Relaxed crystal structures

CsAgBr2 (Cmcm), relaxed in r2SCAN:
{"group": "Cmcm", "cell": {"a": 4.626, "b": 20.092, "c": 5.918}, "sites": [["Cs", "4c", 0, 0.0849, 0.25], ["Ag", "4c", 0, 0.2987, 0.25], ["Br", "4c", 0, 0.7251, 0.25], ["Br", "4c", 0, 0.4308, 0.25]]}

Rb3AgO (P63/mmc), relaxed in r2SCAN:
{"group": "P6_3/mmc", "cell": {"a": 7.764, "c": 7.009}, "sites": [["Rb", "6h", 0.1512, 0.3024, 0.25], ["Ag", "2d", "1/3", "2/3", 0.75], ["O", "2a", 0, 0, 0]]}

CsAgI2 (C2/c), relaxed in r2SCAN:
{"group": "C2/c", "cell": {"a": 13.059, "b": 13.07, "c": 17.362, "beta": 99.98}, "sites": [["Cs", "8f", 0.4853, 0.1718, 0.1106], ["Cs", "8f", 0.2298, 0.0838, 0.6253], ["Ag", "8f", 0.4018, 0.1878, 0.8506], ["Ag", "8f", 0.1496, 0.0615, 0.3336], ["I", "4e", 0, 0.9256, 0.25], ["I", "4e", 0, 0.4405, 0.25], ["I", "8f", 0.1921, 0.4556, 0.0589], ["I", "8f", 0.2539, 0.1811, 0.232], ["I", "8f", 0.4317, 0.3017, 0.5632]]}

CsAgI2 (C2/c), relaxed in r2SCAN:
{"group": "C2/c", "cell": {"a": 8.624, "b": 14.074, "c": 6.28, "beta": 110.49}, "sites": [["Cs", "4e", 0, 0.3595, 0.25], ["Ag", "4e", 0, 0.9927, 0.25], ["I", "8f", 0.2171, 0.117, 0.1213]]}
